Relaxed surfaces of CsTeNbO6 (P4122)

Miller indices refer to the conventional cell with roughly a = 7.3 Å, c = 10.3 Å. A slab's termination, or an adsorbate's site, needn't be the most stable one. Unless it was free, the lattice is the bulk crystal's, which may come from another functional.

A (111) slab (12 Cs, 12 Nb, 72 O and 12 Te atoms), relaxed in r2SCAN with the first 40 atoms held:
108
Lattice="10.3441 0 0 5.172 11.5574 0 0 0 30.0475" pbc="T T F"
O 10.364 1.705 12.607
O 5.703 8.084 12.815
O 9.68 8.084 12.815
Cs 12.9 8.084 12.815
O 5.192 2.905 13.024
Te 9.066 0.564 13.407
O 7.819 1.995 13.377
Te 6.45 6.356 13.38
O 5.172 10.632 13.497
O 7.676 9.822 13.708
O 3.227 4.619 13.905
Cs 10.344 4.629 13.944
O 7.117 4.667 13.929
O 13.012 10.949 14.271
Nb 6.467 2.883 14.548
O 7.697 7.19 14.543
Nb 9.049 8.659 14.552
O 10.344 10.097 14.566
O 5.152 6.4 14.772
Cs 2.617 1.148 15.128
O 5.837 1.148 15.128
O 9.813 1.148 15.128
O 10.324 7.453 15.483
O 5.172 3.756 15.69
Nb 3.877 5.194 15.704
O 12.869 6.663 15.713
Nb 11.639 10.97 15.708
O 7.84 2.904 15.984
Cs 5.172 9.224 16.312
O 12.289 9.186 16.327
O 8.399 9.233 16.35
O 2.504 4.031 16.548
Te 9.066 1.731 16.849
O 10.344 3.221 16.759
O 7.819 0.301 16.879
Te 11.622 7.497 16.876
O 10.364 10.948 17.232
O 4.508 5.769 17.441
Cs 7.727 5.769 17.441
O 10.875 5.769 17.441
O 11.347 9.415 7.348
O 5.063 2.532 7.748
Cs 7.671 10.228 8.238
O 4.604 10.15 8.293
O 10.347 4.937 8.356
O 2.79 4.367 8.475
O 12.305 6.974 8.911
Te 11.663 8.698 8.945
Te 3.838 2.959 8.964
O 7.711 0.479 9.084
O 8.167 6.989 9.306
Cs 7.984 3.422 9.367
Cs 5.066 7.055 9.448
O 2.791 1.55 9.504
Nb 11.469 5.159 9.651
Nb 14.254 11.049 9.708
O 10.466 0.875 9.879
O 10.162 8.883 9.994
O 12.901 9.414 10.09
O 11.129 3.443 10.495
O 4.835 3.463 10.472
O 10.426 6.204 10.867
Nb 8.876 7.397 10.872
O 5.175 9.772 10.882
Nb 1.253 1.707 11.127
O 7.691 9.016 11.077
O 2.801 5.168 11.197
O 7.152 11.524 11.744
O 13.628 11.543 11.714
Cs 5.258 0.004 11.788
O 7.672 6.304 11.928
O 2.77 2.56 12.136
O 5.182 5.559 12.143
Te 3.904 4.083 12.23
Te 6.455 9.823 12.263
O 10.334 0.607 17.729
Te 11.651 4.058 18.027
Te 9.069 9.784 18.025
O 10.342 8.298 18.107
O 7.909 11.316 18.109
O 12.831 7.508 18.358
O 1.968 2.343 18.5
O 8.274 2.299 18.527
Cs 5.025 2.353 18.468
O 7.953 8.729 19.063
Nb 1.295 0.619 19.182
O 2.606 4.835 19.154
O 5.216 7.813 19.325
O 10.375 4.126 19.409
Nb 3.802 6.428 19.357
O 9.992 10.423 19.776
O 5.979 10.511 19.873
O 5.408 5.098 20.012
Nb 8.972 2.786 20.215
O 10.404 1.55 20.387
O 8.165 4.653 20.554
Nb 6.284 8.703 20.62
O 2.811 0.806 20.714
Cs 10.451 6.88 20.764
O 3.195 6.786 20.975
Cs 13.211 10.593 21.133
O 7.156 6.973 21.306
Te 9.006 10.948 21.288
O 7.818 2.12 21.364
Te 6.595 5.206 21.435
O 7.95 9.565 21.814
O 5.16 8.913 21.92
O 10.277 11.372 22.459

A (111) slab (12 Cs, 12 Nb, 72 O and 12 Te atoms), relaxed in r2SCAN with the first 49 atoms held:
108
Lattice="10.3441 0 0 5.172 11.5574 0 0 0 31.1765" pbc="T T F"
O 2.668 5.219 12.488
O 7.117 11.501 12.831
Cs 10.344 11.538 12.815
O 13.571 11.548 12.854
O 7.676 6.345 13.052
O 5.172 5.535 13.263
O 2.647 2.615 13.383
Te 3.894 4.046 13.353
Te 6.45 9.811 13.379
O 10.364 1.705 13.736
O 5.703 8.084 13.944
O 9.68 8.084 13.944
Cs 12.9 8.084 13.944
O 5.192 2.905 14.152
Te 9.066 0.564 14.536
O 7.819 1.995 14.505
Te 6.45 6.356 14.509
O 5.172 10.632 14.626
O 7.676 9.822 14.837
O 3.227 4.619 15.034
Cs 10.344 4.629 15.073
O 7.117 4.667 15.058
O 13.012 10.949 15.4
Nb 6.467 2.883 15.677
O 7.697 7.19 15.672
Nb 9.049 8.659 15.681
O 10.344 10.097 15.695
O 5.152 6.4 15.901
Cs 2.617 1.148 16.257
O 5.837 1.148 16.257
O 9.813 1.148 16.257
O 10.324 7.453 16.612
O 5.172 3.756 16.819
Nb 3.877 5.194 16.833
O 12.869 6.663 16.842
Nb 11.639 10.97 16.837
O 7.84 2.904 17.113
Cs 5.172 9.224 17.441
O 8.399 9.233 17.479
O 12.289 9.186 17.456
O 2.504 4.031 17.677
O 10.344 3.221 17.888
O 7.819 0.301 18.008
Te 9.066 1.731 17.978
Te 11.622 7.497 18.005
O 10.364 10.948 18.361
O 4.508 5.769 18.569
Cs 7.727 5.769 18.569
O 10.875 5.769 18.569
Cs 9.257 1.933 8.205
O 11.284 9.361 8.399
O 5.007 2.531 8.808
O 14.973 10.516 9.265
O 10.245 4.729 9.503
Cs 7.557 10.129 9.483
O 2.768 4.361 9.616
O 12.195 6.884 9.899
Te 11.647 8.634 9.984
Te 3.816 2.943 10.062
O 7.732 0.573 10.249
O 8.173 7.11 10.426
O 2.803 1.529 10.641
Cs 5.049 7.067 10.633
Nb 11.384 5.108 10.769
Nb 14.206 11.026 10.808
O 10.419 0.943 11.021
O 13.016 9.276 11.018
O 10.248 8.897 11.144
O 4.79 3.443 11.587
O 11.142 3.427 11.641
Cs 7.937 3.306 11.738
O 10.38 6.169 11.961
Nb 8.88 7.459 12.009
O 5.223 9.758 11.977
Nb 1.234 1.67 12.252
O 7.762 9.061 12.25
O 10.329 0.601 18.865
Te 9.087 9.778 19.13
Te 11.628 4.066 19.16
O 10.375 8.329 19.278
O 7.871 11.255 19.27
O 12.896 7.49 19.461
Cs 5.03 2.283 19.566
O 1.964 2.337 19.653
O 8.262 2.268 19.67
O 5.449 7.65 20.066
O 7.903 8.686 20.13
Nb 1.27 0.636 20.34
O 2.596 4.868 20.328
Nb 3.864 6.303 20.276
O 10.381 4.105 20.54
O 9.868 10.386 20.925
O 5.914 10.432 20.993
O 5.305 4.996 21.138
Cs 12.962 10.43 21.093
Nb 8.961 2.848 21.333
Nb 6.349 8.594 21.351
O 10.366 1.524 21.483
O 8.073 4.717 21.49
O 2.72 0.736 21.877
O 3.829 7.319 21.964
O 4.546 8.486 22.291
O 6.899 6.989 22.428
O 7.821 2.286 22.538
Te 6.568 5.156 22.506
Te 8.863 10.838 22.46
O 7.716 9.484 22.868
O 10.096 11.25 23.665

A (102) slab (12 Cs, 12 Nb, 72 O and 12 Te atoms), relaxed in r2SCAN with the first 38 atoms held:
108
Lattice="7.3144 0 0 0 17.9116 0 0 0 28.9747" pbc="T T F"
O 5.558 13.08 12.343
O 5.53 8.507 12.411
O 0.41 2.622 12.602
O 3.187 2.615 12.638
O 0.375 7.016 12.693
O 3.161 7.029 12.651
Te 0 8.931 12.922
Nb 3.657 8.946 12.911
O 4.153 15.315 13.125
O 6.939 15.359 13.126
O 4.127 10.804 13.181
O 6.904 10.767 13.174
O 1.756 4.889 13.425
O 1.785 9.271 13.492
Cs 5.464 0.756 13.952
Nb 1.825 2.977 13.965
Cs 5.464 5.198 13.977
Nb 5.489 11.933 13.965
O 1.785 14.594 14.437
O 1.756 1.066 14.505
O 4.127 13.062 14.749
O 6.939 8.507 14.803
O 4.153 8.551 14.805
O 6.904 13.099 14.755
Te 0 14.935 15.008
Nb 3.657 14.92 15.018
O 0.375 16.85 15.237
O 0.41 3.333 15.328
O 3.187 3.339 15.291
O 3.161 16.837 15.278
O 5.53 15.358 15.519
O 5.558 10.785 15.586
Cs 1.85 6.689 16.088
Te 5.507 8.946 16.075
Cs 1.85 11.203 16.063
Te 1.807 17.902 16.075
O 5.53 2.533 16.631
O 5.558 7.106 16.564
O 3.355 14.269 7.292
Cs 5.495 11.66 7.699
O 5.739 14.703 8.249
O 3.15 8.819 8.414
O 0.199 8.864 8.425
O 0.694 13.367 8.352
O 0.691 10.103 8.616
O 4.361 17.076 8.554
Nb 3.827 15.2 8.657
Te 0.168 14.99 8.943
O 7.06 16.847 9.037
O 6.248 3.717 9.133
O 4.859 3.542 9.258
O 1.967 15.547 9.348
Cs 5.406 6.861 9.701
Nb 1.959 8.829 9.701
Nb 5.5 17.883 9.848
O 1.715 2.815 10.198
O 1.799 6.96 10.218
O 6.848 1.277 10.315
O 4.111 1.132 10.4
O 4.24 14.486 10.519
Nb 3.67 3.049 10.792
Te 7.233 3.093 10.839
O 7.075 14.595 10.761
O 3.177 4.914 11.095
O 0.284 4.984 11.112
O 0.428 9.287 11.131
O 3.171 9.363 11.087
O 5.468 16.768 11.353
O 5.471 3.265 11.626
Cs 1.816 17.323 11.837
Te 1.792 5.984 11.858
Cs 1.834 12.513 11.861
Te 5.5 14.875 11.884
O 0.432 14.553 16.814
O 0.377 1.06 16.905
O 3.154 1.074 16.888
O 3.307 14.585 16.875
Te 0.006 2.967 17.14
Nb 3.664 3.001 17.111
O 6.962 9.43 17.325
O 4.146 9.532 17.349
O 4.086 4.835 17.534
O 6.884 4.79 17.471
O 1.71 16.806 17.63
O 1.79 3.331 17.699
Cs 5.597 12.74 17.923
Cs 5.426 16.969 18.031
Nb 1.976 14.816 18.239
Nb 5.478 5.91 18.435
O 1.871 8.56 18.622
O 2.773 12.733 18.594
O 7.005 2.483 19.035
O 6.955 7.171 19.044
O 4.049 2.546 19.113
Te 0.052 9.036 19.141
Nb 3.754 9.078 19.138
O 4.127 7.211 19.238
O 0.48 11.08 19.204
O 0.696 13.795 19.455
O 2.879 15.542 19.571
O 5.568 9.526 19.748
O 5.551 4.923 19.909
Cs 1.853 5.275 19.928
Cs 2.021 0.404 20.085
Te 1.743 12.233 20.063
O 2.99 10.381 20.215
Te 5.52 2.441 20.297
O 5.506 0.636 20.543

A (113) slab (16 Cs, 16 Nb, 96 O and 16 Te atoms), relaxed in r2SCAN with the first 50 atoms held:
144
Lattice="10.3441 0 0 5.172 18.6434 0 0 0 27.8826" pbc="T T F"
O 5.192 6.151 11.903
Cs 5.172 18.614 12.158
O 8.399 18.604 12.197
O 12.289 18.575 12.153
O 10.324 12.622 12.288
O 5.172 8.876 12.435
Nb 6.467 1.787 12.501
Nb 9.049 11.112 12.498
O 12.869 13.422 12.48
O 7.676 9.684 12.654
Cs 2.617 3.581 12.858
O 5.837 3.581 12.858
O 9.813 3.581 12.858
O 12.848 16.122 13.061
Nb 6.467 5.375 13.215
O 7.697 12.384 13.235
Nb 14.221 14.693 13.217
O 10.344 16.93 13.28
O 5.152 13.184 13.428
O 3.227 7.202 13.519
O 7.117 7.231 13.563
Cs 10.344 7.191 13.558
O 5.192 1.011 13.813
Te 6.45 8.971 13.925
O 5.172 15.935 13.943
Te 9.066 18.267 13.941
O 7.819 1.977 13.958
O 7.84 16.82 14.11
O 5.703 10.751 14.291
O 9.68 10.751 14.291
Cs 12.9 10.751 14.291
O 7.84 4.681 14.473
O 2.647 0.881 14.625
Te 9.066 3.234 14.641
O 5.172 5.567 14.64
Te 6.45 12.531 14.658
O 10.364 1.847 14.77
O 7.117 14.27 15.02
Cs 10.344 14.31 15.025
O 13.571 14.299 15.064
O 5.152 8.318 15.155
O 10.344 4.572 15.303
O 7.697 9.117 15.348
Nb 3.877 6.808 15.365
Nb 6.467 16.126 15.368
O 2.504 5.38 15.521
O 5.837 17.92 15.725
O 9.813 17.92 15.725
Cs 12.961 17.92 15.725
O 7.676 11.817 15.929
O 8.174 12.425 7.707
O 0.739 1.132 8.024
O 2.226 6.403 8.069
Te 6.116 17.365 8.342
O 9.998 3.854 8.433
O 4.345 0.543 8.535
O 5.432 15.446 8.614
Cs 7.353 0.806 8.668
O 12.874 9.652 8.802
O 10.148 10.392 8.778
Cs 4.976 5.122 8.936
O 8.733 3.746 9.09
O 2.148 4.038 9.109
Te 9.183 11.907 9.072
Te 1.114 2.52 9.179
O 14.857 17.61 9.308
O 10.335 13.331 9.533
Nb 11.774 6.121 9.574
O 7.358 17.471 9.699
O 10.929 7.811 9.826
O 13.005 14.077 9.795
Nb 14.232 15.567 9.788
O 4.648 7.943 10.046
Nb 11.75 9.598 10.1
Nb 3.913 0.327 10.221
O 2.366 1.619 10.234
Cs 7.822 7.965 10.245
Cs 4.908 11.112 10.242
O 12.837 16.734 10.364
O 10.314 17.424 10.539
O 12.203 11.589 10.563
O 8.13 11.711 10.574
O 10.353 2.451 10.695
O 10.337 5.209 10.764
O 5.206 1.536 11.022
O 2.687 6.233 10.994
Te 9.057 3.892 11.104
Te 11.652 13.293 11.063
O 7.797 2.493 11.191
O 10.914 15.036 11.43
O 4.662 15.187 11.368
O 10.107 9.978 11.517
O 7.783 5.186 11.61
O 2.53 8.93 11.578
Cs 7.838 15.088 11.623
Te 3.937 7.585 11.692
Te 11.574 16.853 11.819
O 5.11 12.566 16.035
Nb 1.426 0.979 16.072
Nb 9.085 10.479 16.111
O 2.548 8.041 16.168
O 10.235 8.799 16.321
O 1.889 2.901 16.439
O 8.245 2.966 16.382
O 5.167 15.403 16.592
O 7.819 16.35 16.722
Te 11.626 4.632 16.794
Cs 5.041 2.483 16.888
Te 3.962 13.941 16.882
Cs 7.806 6.532 16.995
O 10.212 11.595 16.962
O 12.886 12.626 17.053
O 10.943 6.416 17.176
O 4.67 6.479 17.195
O 2.681 0.404 17.293
Te 11.579 8.237 17.521
O 13.11 15.325 17.548
O 10.225 15.89 17.651
Te 9.086 17.505 17.69
O 12.192 9.953 17.844
O 9.188 0.617 17.956
O 10.555 1.172 17.961
O 10.298 4.07 18.027
O 8.194 9.927 18.037
Cs 4.992 10.314 17.995
Nb 9.039 2.585 18.084
O 10.491 18.575 18.137
O 2.567 4.667 18.243
O 4.745 13.58 18.484
Cs 7.85 13.842 18.47
Nb 11.892 11.816 18.582
Nb 3.659 6.156 18.746
Nb 11.648 15.323 18.775
O 2.46 7.63 18.901
O 10.244 8.193 18.99
O 11.154 13.547 19.163
O 8.239 17.031 19.229
O 7.939 2.957 19.348
Cs 5.247 16.863 19.451
Te 9.129 9.604 19.617
O 10.278 11.023 19.729
O 13.155 11.618 19.727
O 4.7 5.936 20.095
O 12.093 16.249 20.159

A (100) slab (8 Cs, 8 Nb, 48 O and 8 Te atoms), relaxed in r2SCAN with the first 26 atoms held:
72
Lattice="7.3144 0 0 0 10.3356 0 0 0 29.6626" pbc="T T F"
O 5.53 1.922 11.992
O 1.785 3.246 11.992
O 3.161 1.266 13.338
O 4.153 3.902 13.338
O 0.375 1.292 13.373
O 6.939 3.876 13.373
Te 1.807 0 13.748
Te 5.507 5.168 13.748
O 6.939 6.46 14.124
O 0.375 9.044 14.124
O 4.153 6.433 14.158
O 3.161 9.07 14.158
O 1.756 0.662 15.533
O 5.558 4.506 15.533
O 1.785 7.09 15.504
O 5.53 8.414 15.504
Cs 5.464 1.292 15.598
Cs 1.85 3.876 15.598
Te 0 7.752 15.556
Nb 3.657 7.752 15.574
O 4.127 6.46 16.936
O 6.904 6.486 16.909
O 0.41 9.017 16.909
O 3.187 9.044 16.936
Nb 1.825 0 17.405
Nb 5.489 5.168 17.405
O 2.07 7.234 7.783
O 5.244 8.269 7.783
Te 0 7.752 8.049
O 1.872 0.802 8.26
O 5.442 4.366 8.26
Cs 5.396 1.272 8.53
Cs 1.918 3.895 8.53
Nb 3.657 7.752 8.635
O 6.994 6.44 9.329
O 0.32 9.063 9.329
O 4.094 6.411 9.765
O 3.221 9.092 9.765
Nb 1.773 0.2 9.925
Nb 5.542 4.967 9.925
O 3.182 1.326 10.572
O 0.345 1.352 10.567
O 4.132 3.842 10.572
O 6.969 3.816 10.567
Te 0 2.584 11.988
Nb 3.657 2.584 11.973
O 5.606 5.782 11.973
O 1.709 9.721 11.973
Cs 1.822 6.524 12.077
Cs 5.492 8.979 12.077
O 0.435 1.322 17.939
O 6.88 3.846 17.939
O 3.18 1.277 17.972
O 4.134 3.891 17.972
O 5.522 1.923 19.329
Te 0 2.584 19.289
Nb 3.657 2.584 19.287
O 1.792 3.245 19.329
O 5.597 5.939 19.281
O 1.717 9.564 19.281
Cs 1.842 6.409 20.171
Cs 5.473 9.094 20.171
O 0.386 1.302 20.711
O 6.928 3.865 20.711
O 3.149 1.275 20.776
O 4.166 3.893 20.776
Te 5.513 5.174 20.981
Te 1.801 10.33 20.981
O 4.342 6.37 21.772
O 2.972 9.134 21.772
O 6.756 6.07 22.002
O 0.558 9.433 22.002

A (210) slab (16 Cs, 16 Nb, 96 O and 16 Te atoms), relaxed in r2SCAN:
144
Lattice="10.3356 0 0 0 16.3555 0 0 0 29.5023" pbc="T T F"
O 4.326 10.842 7.846
O 6.059 2.545 8.06
Te 7.821 0.168 8.166
O 8.414 14.71 8.185
O 3.861 4.674 8.557
O 6.264 13.023 8.602
O 0.912 6.188 8.779
Cs 6.52 7.307 9.06
O 3.546 7.355 9.116
Te 5.286 11.57 9.145
O 0.821 15.33 9.128
Nb 4.954 3.322 9.194
O 10.075 6.884 9.174
Cs 3.724 15.417 9.174
O 9.049 0.932 9.357
O 6.615 15.936 9.461
Nb 2.676 5.978 9.71
O 1.307 9.323 9.759
O 6.439 10.266 9.847
Nb 7.698 13.992 9.945
O 3.916 1.989 10.056
O 9.018 9.578 10.295
O 1.366 1.41 10.428
O 8.279 12.198 10.397
Nb 0.156 16.24 10.46
O 2.069 4.005 10.631
O 5.978 4.032 10.65
Cs 9.362 4.06 10.568
Cs 1.107 12.129 10.603
O 4.264 12.177 10.552
Te 0.237 8.204 10.684
O 8.992 14.883 10.888
O 1.542 6.872 11.14
O 4.02 5.859 11.247
O 6.36 14.061 11.241
Te 7.813 10.569 11.398
Te 2.589 2.437 11.455
O 9.161 7.226 11.652
O 1.245 15.292 11.812
O 6.501 6.24 12.022
O 7.047 8.978 12.115
O 3.862 14.444 12.132
Cs 3.806 8.907 12.162
O 3.226 0.846 12.314
O 9.659 0.928 12.264
Te 5.206 4.867 12.27
O 6.408 11.547 12.258
Cs 6.482 0.774 12.36
O 0.636 9.034 12.381
Nb 5.126 13.074 12.423
O 4.031 3.308 12.492
O 8.999 10.953 12.796
O 1.333 2.774 12.928
Nb 7.8 7.361 13.033
O 6.518 3.772 13.216
Nb 2.545 15.54 13.151
O 3.834 11.973 13.373
O 9.095 3.178 13.619
Te 10.319 1.645 13.836
O 1.286 11.331 13.784
O 4.476 5.549 13.879
O 8.423 5.701 13.908
Cs 1.319 5.785 13.987
Nb 10.328 9.805 14.012
O 5.809 13.791 14.039
Cs 9.107 13.945 13.981
O 1.949 13.892 14.093
O 1.312 0.317 14.211
O 8.908 8.484 14.151
O 6.357 7.517 14.419
O 3.943 15.704 14.594
Te 7.751 4.105 14.698
Te 2.583 12.251 14.805
O 9.111 0.652 14.908
O 1.189 8.838 15.083
O 6.48 16.039 15.291
O 7.116 2.463 15.41
O 3.74 7.871 15.351
Cs 3.939 2.41 15.521
O 0.641 2.565 15.464
Nb 5.16 6.551 15.49
Cs 6.486 10.57 15.516
O 3.255 10.654 15.594
O 9.644 10.807 15.624
O 6.454 5.024 15.718
Te 5.151 14.71 15.666
O 3.928 13.178 15.883
O 9.002 4.382 16.129
O 1.35 12.583 16.286
Nb 7.713 0.816 16.351
Nb 2.632 8.994 16.469
O 6.501 13.582 16.574
O 3.831 5.402 16.706
O 9.198 13.047 17.01
Nb 10.294 3.282 17.079
O 5.804 7.321 17.121
Cs 1.314 15.581 17.142
O 1.241 4.809 17.244
Te 0.038 11.489 17.233
O 4.491 15.427 17.238
O 8.394 15.509 17.189
Cs 8.973 7.449 17.341
O 9.03 1.912 17.37
O 1.879 7.378 17.388
O 1.333 10.115 17.48
O 6.413 1.064 17.69
O 3.993 9.129 17.851
Te 7.757 13.918 18.047
Te 2.645 5.787 18.104
O 1.192 2.294 18.262
O 9.187 10.496 18.256
O 6.71 9.483 18.363
O 3.825 1.473 18.614
Te 5.404 8.151 18.818
Cs 6.275 4.226 18.899
O 9.432 4.178 18.95
O 0.81 12.324 18.853
Cs 4.194 12.295 18.934
O 7.237 12.351 18.871
Nb 5.323 0.116 19.042
O 3.111 4.157 19.105
O 6.534 14.945 19.074
O 3.85 6.778 19.207
O 9.084 14.367 19.446
Nb 2.531 2.363 19.557
O 1.272 6.089 19.655
O 6.475 7.033 19.743
Nb 7.844 10.377 19.792
O 1.448 0.419 20.041
O 3.882 15.423 20.145
Cs 8.892 0.939 20.329
O 4.908 9.472 20.328
Nb 10.122 13.033 20.308
O 5.989 1.025 20.374
Te 0.119 4.785 20.357
Cs 1.352 9.048 20.442
O 8.714 9 20.386
O 6.08 10.167 20.723
O 1.097 3.333 20.9
O 9.029 11.682 20.945
O 3.247 1.646 21.317
Te 2.653 16.187 21.336
O 0.891 13.81 21.442
O 9.494 5.513 21.656

A (211) slab (16 Cs, 16 Nb, 96 O and 16 Te atoms), relaxed in r2SCAN with the first 56 atoms held:
144
Lattice="12.6619 0 0 -4.2114 14.0032 0 0 0 28.8912" pbc="T T F"
O 2.954 13.304 12.408
O 7.899 1.835 12.475
O 7.114 4.522 12.508
O 5.005 6.286 12.529
O 5.063 11.639 12.548
O 5.844 8.974 12.561
Cs 2.095 1.59 12.736
Cs 0.014 8.599 12.68
O 9.766 3.903 12.887
O 7.606 10.888 13.007
Te 6.327 0.946 13.08
Nb -1.054 4.46 13.096
Nb 5.273 4.456 13.099
Nb 4.222 7.961 13.1
Te -3.174 11.445 13.107
Te 3.181 11.474 13.089
O 0.839 5.055 13.314
O -1.359 11.978 13.261
Cs 10.56 0.347 13.497
Cs 8.429 7.296 13.478
O 4.756 0.003 13.597
O 1.366 11.37 13.634
O 5.531 2.562 13.677
O 3.379 4.379 13.728
O 3.432 9.695 13.698
O 2.6 7.019 13.758
O -2.947 10.008 14.427
O -0.787 3.121 14.468
O -1.555 5.813 14.464
O -3.744 12.667 14.451
Te 2.109 5.424 14.675
Nb 0.003 12.413 14.654
O 7.124 0.744 14.791
O 3.751 12.116 14.788
O 5.773 5.06 14.925
O 5.011 7.705 14.917
O -1.271 8.212 15.527
O 0.78 1.194 15.648
O -0.538 10.747 15.593
O -1.323 13.434 15.626
O 1.619 3.883 15.679
O 0.838 6.547 15.666
Cs 8.451 3.508 15.799
Cs 6.32 10.502 15.854
O 1.329 12.815 16.005
O 3.381 5.797 16.126
Nb -0.003 2.869 16.219
Te -1.044 6.383 16.207
Te 5.262 6.354 16.225
Te -2.109 9.858 16.198
Nb -3.164 13.368 16.218
Nb 3.171 13.372 16.215
O 7.077 6.886 16.38
O 5.064 13.967 16.432
Cs 4.204 2.205 16.597
Cs 2.123 9.259 16.615
Cs 7.077 5.631 8.174
O 10.079 6.22 8.154
O 7.601 13.448 8.316
O 2.092 8.397 8.508
Te 2.435 1.496 8.643
O 4.907 3.751 8.616
O 2.872 10.989 8.677
O 4.507 1.048 8.848
O 0.503 2.412 8.886
O -1.46 9.414 8.87
Nb 0.275 8.572 8.995
O -1.144 4.298 9.346
O 9.247 11.259 9.327
O -2.365 13.921 9.435
Cs 4.364 13.51 9.473
O -0.265 6.916 9.626
Nb 8.403 13.01 9.784
Te 10.594 5.964 9.877
Nb 3.052 9.748 9.896
Te 5.085 2.557 9.986
Te 11.745 2.54 10.129
O 7.018 2.93 10.132
Nb 9.566 9.579 10.084
O 2.964 2.491 10.157
O 5.012 10.062 10.158
O 0.893 9.579 10.343
O 9.9 2.352 10.434
O 8.995 5.017 10.44
O 9.794 7.642 10.416
Cs 2.357 5.482 10.478
Cs 0.012 12.42 10.533
O 7.691 9.432 10.594
O 6.817 12.041 10.573
O 12.051 0.768 10.712
O 5.413 1.11 11.311
O 2.694 11.02 11.34
O 4.724 3.796 11.37
O 3.385 8.23 11.403
Nb 8.374 3.509 11.499
Te 6.309 10.477 11.51
O -1.378 5.784 11.647
O -0.258 3.206 11.727
O -2.526 10.094 11.779
O -3.385 12.703 11.766
O -0.816 4.573 16.812
O 9.809 6.295 16.768
O 8.99 8.928 16.807
O -2.894 11.463 16.826
O 7.603 13.217 16.828
O 11.164 1.857 17.013
O 3.534 11.874 17.438
O 5.373 4.924 17.546
O 4.654 7.636 17.548
O 6.801 0.59 17.735
Te 10.568 0.217 17.829
Nb 8.389 7.354 17.848
O -0.431 7.043 17.885
O -1.231 9.607 17.877
O 1.522 0.025 18.017
O 1.073 2.637 17.987
O 7.073 3.026 18.472
O 9.365 1.5 18.769
O 7.92 5.491 18.773
O 7.152 8.315 18.783
O 5.82 12.739 18.801
Te 6.273 4.702 19.209
O 11.834 0.553 19.32
Te 0.911 1.329 19.344
Te 7.579 1.289 19.346
O 9.703 7.515 19.286
Nb 5.041 8.145 19.345
Nb 3.946 11.673 19.258
Cs -0.132 12.346 19.338
Nb -1.204 8.163 19.429
O 5.146 10.119 19.456
Cs 8.361 11.092 19.634
Cs 10.654 4.272 19.823
O 2.469 10.906 19.768
O 5.682 6.372 19.966
O 3.422 13.484 19.958
O 5.05 3.775 20.144
Cs 2.214 5.289 20.054
O 3.495 7.996 20.115
O -1.298 9.742 20.366
O 2.061 0.487 20.485
O 0.51 2.676 20.542
O -0.31 7.098 20.567
O 7.478 2.04 20.964
